Relaxed structures: Im-3m Ta(110) on R-3 ZnPtF6(01-12)

10 cells of Ta(110) on 3 of ZnPtF6(01-12), with [3-31] along [20-2-1]; the film is strained by +2.7% and +0.1% in the plane and −1.5% along its normal. The learned potential PET-MAD placed the film on the substrate, for up to three pairs of terminations. DFT then relaxed up to 6 Å on each side of the interface, with the rest of the substrate held and the rest of the film rigid, and the same atoms of each slab alone.

The interface (F90Pt15Ta50Zn15), relaxed in r2SCAN+rVV10:
170
Lattice="4.8846 5.3852 0 -9.7692 5.3852 0 0 0 43.2" pbc="T T F"
F -6.603 4.907 7.338
F -1.718 4.907 7.338
F 3.167 4.907 7.338
F -3.301 2.999 8.49
F 1.583 2.999 8.49
F -8.895 5.687 8.51
F -4.011 5.687 8.51
F 0.874 5.687 8.51
F -3.301 8.384 8.49
Pt -7.329 4.661 9.064
Pt -2.444 4.661 9.064
Pt 2.44 4.661 9.064
Zn 0.079 1.945 9.249
Zn -4.805 7.33 9.249
Zn 0.079 7.33 9.249
F -1.604 0.951 9.618
F -5.757 3.636 9.593
F -0.873 3.636 9.593
F -6.488 6.336 9.618
F -1.604 6.336 9.618
F -5.757 9.021 9.593
F -3.208 4.379 10.885
F 1.676 4.379 10.885
F -3.208 9.764 10.885
F 0.845 1.685 11.036
F -4.04 7.071 11.036
F 0.845 7.071 11.036
F -1.558 2.418 12.16
F -5.683 5.148 12.178
F -0.798 5.148 12.178
F 4.087 5.148 12.178
F -6.443 7.803 12.16
F -1.558 7.803 12.16
Zn -7.335 4.13 12.735
Zn -2.45 4.13 12.735
Zn 2.434 4.13 12.735
Pt 0.007 1.435 12.778
Pt -4.877 6.82 12.778
Pt 0.007 6.82 12.778
F -4.087 3.119 13.338
F 0.798 3.119 13.338
F -4.087 8.504 13.338
F -8.18 5.849 13.353
F -3.296 5.849 13.353
F 1.589 5.849 13.353
F -0.791 1.187 14.529
F -5.676 6.572 14.529
F -0.791 6.572 14.529
F -6.535 3.893 14.597
F -1.651 3.893 14.597
F 3.234 3.893 14.597
F -3.24 1.961 15.789
F 1.645 1.961 15.789
F -4.031 4.616 15.774
F 0.853 4.616 15.774
F -3.24 7.346 15.789
F -4.031 10.001 15.774
Zn 0 0.955 16.365
Pt -2.442 3.647 16.365
Pt 2.442 3.647 16.365
Zn -4.885 6.34 16.365
Zn 0 6.34 16.365
Pt -2.442 9.033 16.365
F -6.529 5.334 16.942
F -1.645 5.334 16.942
F 3.24 5.334 16.942
F -0.853 2.679 16.956
F -5.738 8.064 16.956
F -0.853 8.064 16.956
F -3.234 3.402 18.133
F 1.651 3.402 18.133
F -3.234 8.787 18.133
F -8.978 6.108 18.201
F -4.093 6.108 18.201
F 0.791 6.108 18.201
F -1.589 1.446 19.378
F -5.682 4.176 19.392
F -0.797 4.176 19.392
F -6.473 6.831 19.378
F -1.589 6.831 19.378
F -5.682 9.561 19.392
Zn -2.425 3.141 19.889
Pt -0.024 0.461 19.96
Zn 2.422 3.153 20.022
Pt -0.018 5.849 19.967
Pt -4.898 5.861 19.97
Zn -2.373 8.524 20.041
F 0.752 7.561 20.526
F 0.79 2.118 20.577
F -3.369 4.817 20.579
F 1.541 4.875 20.582
F -4.093 7.557 20.577
F -8.301 4.776 20.653
F -1.832 2.851 21.666
F 4.065 5.46 21.678
F -0.791 5.571 21.726
F -5.564 5.515 21.754
F -6.584 8.304 21.814
F -1.509 8.414 21.808
Zn -4.689 3.602 22.41
Zn -4.94 9.039 22.391
Zn -1.403 4.066 22.989
F -3.3 4.636 23.265
F 0.982 7.425 23.254
F -4.094 7.621 23.317
F -0.057 2.293 23.396
F -8.797 4.96 23.41
Pt -8.271 6.716 24.084
F -0.533 5.074 24.355
F -6.602 5.711 24.564
F 2.126 3.06 24.9
Pt 1.3 6.532 25.119
Pt -4.33 6.623 25.172
F -4.961 3.903 25.546
F -5.351 9.251 25.488
F -2.303 4.147 25.646
F -1.346 7.113 25.567
F -0.979 0.717 25.659
F -0.204 3.105 25.693
F -2.891 9.37 25.694
Ta -0.612 5.149 26.482
Ta -6.359 5.213 26.669
Ta -1.729 2.325 26.928
Ta 1.426 2.463 26.865
Ta -9.283 5.167 26.863
Ta 2.301 5.13 27.008
Ta -2.713 7.718 27.019
Ta 0.225 7.785 27.011
Ta -5.498 7.873 27.018
Ta -3.616 5.017 27.052
Ta 0.324 3.744 29.131
Ta -0.618 1.08 29.183
Ta -2.619 3.693 29.229
Ta -5.555 3.765 29.214
Ta 3.251 3.755 29.231
Ta -1.625 6.399 29.179
Ta 1.291 6.425 29.231
Ta -7.469 6.458 29.165
Ta -3.578 9.165 29.242
Ta -4.542 6.456 29.262
Ta -1.623 2.4 31.476
Ta 1.308 2.4 31.476
Ta -6.507 5.093 31.476
Ta -3.576 5.093 31.476
Ta -0.645 5.093 31.476
Ta 2.285 5.093 31.476
Ta -5.53 7.785 31.476
Ta -2.599 7.785 31.476
Ta 0.331 7.785 31.476
Ta -4.553 10.478 31.476
Ta -0.641 1.057 33.812
Ta -5.526 3.749 33.812
Ta -2.595 3.749 33.812
Ta 0.336 3.749 33.812
Ta 3.267 3.749 33.812
Ta -7.479 6.442 33.812
Ta -4.549 6.442 33.812
Ta -1.618 6.442 33.812
Ta 1.313 6.442 33.812
Ta -3.572 9.134 33.812
Ta -1.612 2.405 35.982
Ta 1.319 2.405 35.982
Ta -6.497 5.098 35.982
Ta -3.566 5.098 35.982
Ta -0.635 5.098 35.982
Ta 2.296 5.098 35.982
Ta -5.52 7.79 35.982
Ta -2.589 7.79 35.982
Ta 0.342 7.79 35.982
Ta -4.543 10.483 35.982

The strained slab of Im-3m Ta(110) alone (Ta50), relaxed in r2SCAN+rVV10:
50
Lattice="4.8846 5.3852 0 -9.7692 5.3852 0 0 0 22.4" pbc="T T F"
Ta -1.585 2.193 6.726
Ta 1.346 2.194 6.725
Ta -6.469 4.886 6.725
Ta -3.539 4.886 6.725
Ta -0.608 4.886 6.725
Ta 2.322 4.886 6.725
Ta -5.493 7.578 6.726
Ta -2.562 7.579 6.726
Ta 0.369 7.579 6.725
Ta -4.516 10.272 6.726
Ta -0.608 0.847 8.912
Ta -5.493 3.54 8.912
Ta -2.562 3.54 8.912
Ta 0.369 3.54 8.912
Ta -7.447 6.232 8.912
Ta -4.516 6.232 8.912
Ta -1.585 6.232 8.912
Ta 1.346 6.232 8.912
Ta -6.47 8.925 8.912
Ta -3.539 8.925 8.912
Ta -1.584 2.194 11.201
Ta 1.347 2.194 11.201
Ta -6.469 4.886 11.201
Ta -3.538 4.886 11.201
Ta -0.607 4.886 11.201
Ta 2.323 4.886 11.201
Ta -5.492 7.579 11.201
Ta -2.561 7.579 11.201
Ta 0.37 7.579 11.201
Ta -4.515 10.272 11.201
Ta -0.603 0.85 13.536
Ta -5.487 3.543 13.536
Ta -2.557 3.543 13.536
Ta 0.374 3.543 13.536
Ta -7.441 6.236 13.536
Ta -4.51 6.236 13.536
Ta -1.58 6.236 13.536
Ta 1.351 6.236 13.536
Ta -6.464 8.928 13.536
Ta -3.534 8.928 13.536
Ta -1.574 2.199 15.707
Ta 1.357 2.199 15.707
Ta -6.458 4.892 15.707
Ta -3.528 4.892 15.707
Ta -0.597 4.892 15.707
Ta 2.334 4.892 15.707
Ta -5.481 7.584 15.707
Ta -2.551 7.584 15.707
Ta 0.38 7.584 15.707
Ta -4.505 10.277 15.707
